Relaxed surfaces of Fe7Ga (I4/mmm)

Miller indices refer to the conventional cell with roughly a = 4.1 Å, c = 11.5 Å. A slab's termination, or an adsorbate's site, needn't be the most stable one. Unless it was free, the lattice is the bulk crystal's, which may come from another functional.

A (100) slab (35 Fe and 5 Ga atoms, net moment 93 μB), relaxed in r2SCAN:
40
Lattice="4.062 0 0 0 11.5173 0 0 0 22.2641" pbc="T T F"
Fe 2.031 1.484 7.04
Ga 0 5.759 6.956
Fe 2.031 10.033 7.04
Fe 0 2.908 7.074
Fe 2.031 4.291 7.128
Fe 2.031 7.226 7.128
Fe 0 8.61 7.074
Fe 0 0 7.153
Ga 2.031 0 9.107
Fe 0 1.477 9.089
Fe 2.031 2.868 9.08
Fe 0 4.293 9.089
Fe 2.031 5.759 9.104
Fe 0 7.225 9.089
Fe 2.031 8.65 9.08
Fe 0 10.041 9.089
Fe 0 0 11.132
Fe 2.031 1.482 11.132
Fe 0 2.891 11.132
Fe 2.031 4.278 11.132
Ga 0 5.759 11.132
Fe 2.031 7.239 11.132
Fe 0 8.626 11.132
Fe 2.031 10.036 11.132
Ga 2.031 0 13.157
Fe 0 1.477 13.175
Fe 2.031 2.868 13.184
Fe 0 4.293 13.176
Fe 2.031 5.759 13.16
Fe 0 7.225 13.176
Fe 2.031 8.65 13.184
Fe 0 10.041 13.175
Fe 0 0 15.111
Fe 2.031 4.291 15.136
Fe 2.031 7.226 15.136
Fe 2.031 1.484 15.224
Fe 0 2.908 15.19
Fe 0 8.61 15.19
Fe 2.031 10.033 15.224
Ga 0 5.759 15.308

A (100) slab with F added as an adsorbate (1 F, 70 Fe and 10 Ga atoms, net moment 184.9 μB), relaxed in r2SCAN with the first 48 atoms held:
81
Lattice="8.1241 0 0 0 11.5173 0 0 0 22.2641" pbc="T T F"
Ga 0 5.759 5.706
Ga 4.062 5.759 5.706
Fe 2.031 1.484 5.79
Fe 6.093 1.484 5.79
Fe 0 2.908 5.824
Fe 4.062 2.908 5.824
Fe 0 8.61 5.824
Fe 4.062 8.61 5.824
Fe 2.031 10.033 5.79
Fe 6.093 10.033 5.79
Fe 0 0 5.903
Fe 4.062 0 5.903
Fe 2.031 4.291 5.878
Fe 6.093 4.291 5.878
Fe 2.031 7.226 5.878
Fe 6.093 7.226 5.878
Fe 0 1.477 7.839
Fe 4.062 1.477 7.839
Fe 2.031 2.868 7.83
Fe 6.093 2.868 7.83
Fe 0 4.293 7.839
Fe 4.062 4.293 7.839
Fe 0 7.225 7.839
Fe 4.062 7.225 7.839
Fe 2.031 8.65 7.83
Fe 6.093 8.65 7.83
Fe 0 10.041 7.839
Fe 4.062 10.041 7.839
Ga 2.031 0 7.857
Ga 6.093 0 7.857
Fe 2.031 5.759 7.854
Fe 6.093 5.759 7.854
Fe 0 0 9.882
Fe 4.062 0 9.882
Fe 2.031 1.482 9.882
Fe 6.093 1.482 9.882
Fe 0 2.891 9.882
Fe 4.062 2.891 9.882
Fe 2.031 4.278 9.882
Fe 6.093 4.278 9.882
Ga 0 5.759 9.882
Ga 4.062 5.759 9.882
Fe 2.031 7.239 9.882
Fe 6.093 7.239 9.882
Fe 0 8.626 9.882
Fe 4.062 8.626 9.882
Fe 2.031 10.036 9.882
Fe 6.093 10.036 9.882
Ga 2.026 0.014 11.911
Fe 4.063 1.475 11.94
Fe 8.121 1.483 11.923
Fe 2.033 2.856 11.939
Fe 6.079 2.868 11.932
Fe 4.056 4.291 11.932
Fe 8.122 4.301 11.927
Fe 2.029 5.768 11.889
Fe 6.087 5.762 11.897
Fe 4.06 7.224 11.926
Fe 8.116 7.22 11.918
Fe 2.027 8.643 11.919
Fe 6.086 8.65 11.927
Fe 4.055 10.049 11.934
Fe 8.123 10.035 11.917
Ga 6.091 11.509 11.898
Fe 1.996 4.331 13.832
Fe 8.106 11.51 13.849
Fe 6.14 1.487 13.94
Fe 8.102 2.917 13.941
Fe 6.088 4.317 13.872
Fe 2.025 7.221 13.882
Fe 6.069 7.218 13.877
Fe 4.053 8.618 13.934
Fe 8.107 8.583 13.926
Fe 1.996 10.004 13.924
Fe 4.049 11.481 13.948
Fe 1.957 1.481 14.023
Fe 4.049 2.964 14
Fe 6.086 10.027 13.965
Ga 4.048 5.762 14.075
Ga 8.101 5.784 14.076
F 3.623 1.441 15.308

A (100) slab with F added as an adsorbate (1 F, 70 Fe and 10 Ga atoms, net moment 185 μB), relaxed in r2SCAN with the first 48 atoms held:
81
Lattice="8.1241 0 0 0 11.5173 0 0 0 22.2641" pbc="T T F"
Ga 0 5.759 5.706
Ga 4.062 5.759 5.706
Fe 2.031 1.484 5.79
Fe 6.093 1.484 5.79
Fe 0 2.908 5.824
Fe 4.062 2.908 5.824
Fe 0 8.61 5.824
Fe 4.062 8.61 5.824
Fe 2.031 10.033 5.79
Fe 6.093 10.033 5.79
Fe 0 0 5.903
Fe 4.062 0 5.903
Fe 2.031 4.291 5.878
Fe 6.093 4.291 5.878
Fe 2.031 7.226 5.878
Fe 6.093 7.226 5.878
Fe 0 1.477 7.839
Fe 4.062 1.477 7.839
Fe 2.031 2.868 7.83
Fe 6.093 2.868 7.83
Fe 0 4.293 7.839
Fe 4.062 4.293 7.839
Fe 0 7.225 7.839
Fe 4.062 7.225 7.839
Fe 2.031 8.65 7.83
Fe 6.093 8.65 7.83
Fe 0 10.041 7.839
Fe 4.062 10.041 7.839
Ga 2.031 0 7.857
Ga 6.093 0 7.857
Fe 2.031 5.759 7.854
Fe 6.093 5.759 7.854
Fe 0 0 9.882
Fe 4.062 0 9.882
Fe 2.031 1.482 9.882
Fe 6.093 1.482 9.882
Fe 0 2.891 9.882
Fe 4.062 2.891 9.882
Fe 2.031 4.278 9.882
Fe 6.093 4.278 9.882
Ga 0 5.759 9.882
Ga 4.062 5.759 9.882
Fe 2.031 7.239 9.882
Fe 6.093 7.239 9.882
Fe 0 8.626 9.882
Fe 4.062 8.626 9.882
Fe 2.031 10.036 9.882
Fe 6.093 10.036 9.882
Ga 6.088 0.006 11.903
Fe 4.055 1.478 11.914
Fe 8.123 1.476 11.915
Fe 2.03 2.867 11.935
Fe 6.089 2.864 11.92
Fe 0.001 4.28 11.906
Fe 4.059 4.293 11.917
Fe 2.024 5.766 11.93
Fe 6.096 5.755 11.898
Fe 0.003 7.233 11.934
Fe 4.058 7.22 11.922
Fe 6.096 8.65 11.921
Fe 4.061 10.038 11.921
Fe 8.118 10.035 11.92
Ga 2.028 11.503 11.915
Fe 2.025 8.65 11.962
Fe 4.064 0.012 13.846
Fe 8.09 0.008 13.827
Fe 0.003 2.908 13.929
Fe 4.053 2.915 13.922
Fe 2.028 4.299 13.887
Fe 6.082 4.265 13.871
Fe 6.086 7.225 13.867
Fe 4.078 8.583 13.887
Fe 2.027 1.473 13.97
Fe 6.087 1.506 13.96
Ga 8.093 5.716 14.004
Fe 2.034 7.149 13.992
Fe 8.067 8.621 13.972
Fe 6.072 10.04 13.954
Fe 2.031 10.115 14.028
Ga 4.078 5.74 14.054
F 1.547 8.624 15.343

A (100) slab (70 Fe and 10 Ga atoms, net moment 184.5 μB), relaxed in r2SCAN with the first 48 atoms held:
80
Lattice="8.1241 0 0 0 11.5173 0 0 0 22.2641" pbc="T T F"
Ga 0 5.759 5.706
Ga 4.062 5.759 5.706
Fe 2.031 1.484 5.79
Fe 6.093 1.484 5.79
Fe 0 2.908 5.824
Fe 4.062 2.908 5.824
Fe 0 8.61 5.824
Fe 4.062 8.61 5.824
Fe 2.031 10.033 5.79
Fe 6.093 10.033 5.79
Fe 0 0 5.903
Fe 4.062 0 5.903
Fe 2.031 4.291 5.878
Fe 6.093 4.291 5.878
Fe 2.031 7.226 5.878
Fe 6.093 7.226 5.878
Fe 0 1.477 7.839
Fe 4.062 1.477 7.839
Fe 2.031 2.868 7.83
Fe 6.093 2.868 7.83
Fe 0 4.293 7.839
Fe 4.062 4.293 7.839
Fe 0 7.225 7.839
Fe 4.062 7.225 7.839
Fe 2.031 8.65 7.83
Fe 6.093 8.65 7.83
Fe 0 10.041 7.839
Fe 4.062 10.041 7.839
Ga 2.031 0 7.857
Ga 6.093 0 7.857
Fe 2.031 5.759 7.854
Fe 6.093 5.759 7.854
Fe 0 0 9.882
Fe 4.062 0 9.882
Fe 2.031 1.482 9.882
Fe 6.093 1.482 9.882
Fe 0 2.891 9.882
Fe 4.062 2.891 9.882
Fe 2.031 4.278 9.882
Fe 6.093 4.278 9.882
Ga 0 5.759 9.882
Ga 4.062 5.759 9.882
Fe 2.031 7.239 9.882
Fe 6.093 7.239 9.882
Fe 0 8.626 9.882
Fe 4.062 8.626 9.882
Fe 2.031 10.036 9.882
Fe 6.093 10.036 9.882
Ga 2.027 0 11.907
Ga 6.089 -0.001 11.906
Fe 4.059 1.478 11.927
Fe 8.12 1.478 11.924
Fe 2.027 2.868 11.932
Fe 6.09 2.868 11.93
Fe 4.059 4.294 11.922
Fe 8.121 4.294 11.924
Fe 2.027 5.76 11.906
Fe 6.09 5.76 11.906
Fe 4.059 7.225 11.922
Fe 8.121 7.224 11.92
Fe 2.028 8.65 11.93
Fe 6.089 8.65 11.931
Fe 4.059 10.04 11.925
Fe 8.121 10.04 11.925
Fe 4.055 0 13.856
Fe 8.117 0 13.854
Fe 4.055 2.919 13.938
Fe 8.116 2.904 13.942
Fe 2.018 4.293 13.876
Fe 6.091 4.293 13.878
Fe 2.028 7.225 13.883
Fe 6.082 7.225 13.883
Fe 4.055 8.609 13.936
Fe 8.117 8.6 13.93
Fe 2.023 1.487 13.971
Fe 6.085 1.487 13.966
Fe 2.022 10.029 13.966
Fe 6.087 10.03 13.969
Ga 4.054 5.756 14.053
Ga 8.117 5.765 14.052
